Relaxed point defects in BaSr3Ti4O12 (I4mm)

Each is one defect in a periodic cell, named by the atoms that it adds and removes. Nearby atoms may have rearranged, and its site needn't be the most stable one. Unless it was free, the lattice is the bulk crystal's, which may come from another functional.

Ga in place of one Ti atom (Ba4GaO48Sr12Ti15, charge -1), loosely relaxed in r2SCAN:
80
Lattice="-7.8444 7.8444 0 7.8444 7.8444 0 0 7.8444 -7.9272" pbc="T T T"
Ba 0.011 7.848 -7.904
O -1.997 9.825 -7.859
O 1.973 9.833 -7.871
O -5.881 13.694 -7.862
O -2 13.71 -7.858
O 1.968 13.706 -7.863
O 5.843 13.706 -7.857
Ba 0.016 15.698 -7.909
O -1.989 17.671 -7.861
O 1.977 17.68 -7.867
Ti -1.93 9.809 -5.963
Ti -5.843 13.727 -5.963
Ti -1.925 13.726 -5.965
Ti 1.999 13.726 -5.962
Ti 5.92 13.726 -5.964
Ti -1.928 17.653 -5.963
Ti 1.997 17.651 -5.974
O -0.023 5.869 -5.875
O -2.001 7.844 -5.87
O 1.952 7.832 -5.885
O -3.941 9.784 -5.9
O -0.027 9.818 -5.886
Ti 1.991 9.802 -5.908
O 3.91 9.785 -5.913
O -5.929 11.764 -5.892
O -1.966 11.765 -5.891
O 1.919 11.774 -5.904
O 5.878 11.766 -5.889
O -3.944 13.742 -5.896
O -0.023 13.717 -5.876
O 3.9 13.747 -5.894
O -1.998 15.688 -5.872
O 1.95 15.689 -5.876
O -0.02 17.661 -5.879
Sr -3.914 7.846 -3.958
Sr 0.041 7.859 -3.965
Sr 3.925 7.866 -3.954
O 1.932 9.776 -3.955
Sr -7.817 11.756 -3.956
Sr 0.043 11.754 -3.958
Sr 0.032 15.701 -3.964
O -1.959 5.912 -3.895
O 1.919 5.896 -3.908
O -5.919 9.784 -3.907
O -1.959 9.777 -3.904
O 5.895 9.777 -3.904
Ba -3.919 11.766 -3.934
Ba 3.921 11.758 -3.928
O -1.955 13.752 -3.896
O 1.922 13.753 -3.905
Ti -1.929 5.883 -2.003
Ti 1.994 5.922 -2.001
O 1.981 7.827 -1.955
Ti -5.866 9.804 -1.984
Ti -1.913 9.806 -2.005
O -0.019 9.821 -1.954
Ga 1.965 9.809 -1.964
Ti 5.863 9.803 -1.999
Ti -1.929 13.729 -2.005
Ti 1.991 13.698 -1.997
O -0.017 1.976 -1.941
O -1.957 3.928 -1.904
O 1.925 3.92 -1.915
O -3.936 5.896 -1.911
O -0.019 5.868 -1.935
O 3.91 5.883 -1.91
O -5.877 7.84 -1.936
O -2.002 7.844 -1.923
O 5.848 7.835 -1.926
O -3.933 9.795 -1.91
O 3.937 9.789 -1.921
O -1.96 11.766 -1.905
O 1.928 11.785 -1.923
O -0.022 13.711 -1.935
Sr 0.032 3.909 -0.014
Sr -3.913 7.855 -0.01
Sr 3.936 7.856 -0.02
Sr -3.909 11.756 -0.019
Sr 0.03 11.759 -0.016
Sr 3.939 11.759 -0.027

Ga in place of one Ti atom (Ba4GaO48Sr12Ti15, charge +1), loosely relaxed in r2SCAN:
80
Lattice="-7.8444 7.8444 0 7.8444 7.8444 0 0 7.8444 -7.9272" pbc="T T T"
O 1.939 9.94 -7.904
Sr -3.844 11.805 -7.882
O -1.972 13.732 -7.877
O 1.962 13.731 -7.921
O 5.846 13.734 -7.875
Sr 3.966 15.716 -7.924
Sr -0.025 19.652 -7.901
O 1.944 21.448 -7.887
O -1.873 9.841 -7.827
O -2.056 17.654 -7.836
O 1.923 17.781 -7.823
Ti 1.981 9.825 -6.126
Ti -1.907 13.733 -5.976
Ti 5.896 13.72 -5.969
Ti -5.85 13.755 -5.978
Ti 1.997 13.776 -5.962
O -5.884 15.686 -5.99
O 1.974 15.696 -5.952
Ti -1.935 17.656 -5.954
O -0.036 5.867 -5.884
O -2.01 7.848 -5.874
O -3.921 9.808 -5.94
Ti -1.906 9.814 -5.945
O -1.917 11.769 -5.917
O 5.865 11.766 -5.93
O -3.93 13.732 -5.94
O -0.002 13.732 -5.897
O 3.895 13.731 -5.942
O -1.983 15.685 -5.876
O -0.041 17.657 -5.851
Ti 2.01 17.699 -5.941
O 3.839 9.757 -5.803
O 1.896 11.726 -5.775
O -5.94 11.765 -5.815
O 0.049 9.769 -5.717
Sr -3.894 7.849 -3.968
Sr -0.096 7.763 -3.999
Ba -3.893 11.765 -3.963
Sr -0.045 11.836 -3.964
Sr -3.797 15.602 -4.013
Sr 0.004 15.703 -3.966
Sr -0.017 19.595 -3.973
O -1.993 5.89 -3.916
O 1.945 5.963 -3.926
O -1.974 9.808 -3.896
O 5.861 9.802 -3.89
Ba 3.933 11.764 -3.948
O -1.941 13.743 -3.915
O 1.955 13.867 -3.928
O 1.959 17.559 -3.931
O 1.988 8.852 -3.288
Ti -5.872 9.756 -2.055
O 1.872 11.818 -2.134
O 1.904 3.938 -2.007
Ti 1.972 5.79 -2.044
Ti -1.941 5.876 -2.005
O -0.002 5.927 -1.979
O -2.012 7.864 -1.951
O 2.024 7.949 -2.047
O -7.833 9.811 -1.983
Ti -1.911 9.807 -2.002
Ti 5.848 9.804 -1.992
Ti -1.942 13.73 -1.995
Ti 1.979 13.73 -2.014
O -0.019 13.769 -1.965
O -1.892 3.958 -1.897
O -3.935 5.877 -1.897
O 3.9 5.894 -1.929
O -5.833 7.858 -1.872
O 5.804 7.868 -1.934
O -3.955 9.843 -1.907
O -0.038 9.889 -1.887
O -1.97 11.802 -1.884
O 3.949 9.932 -1.774
Ga 1.965 10.012 -1.754
Sr -0.007 3.958 -0.047
Sr -3.872 7.836 -0.035
Ba 0.012 7.872 -0.011
Sr -3.871 11.793 -0.038
Ba -0.004 15.68 -0.013
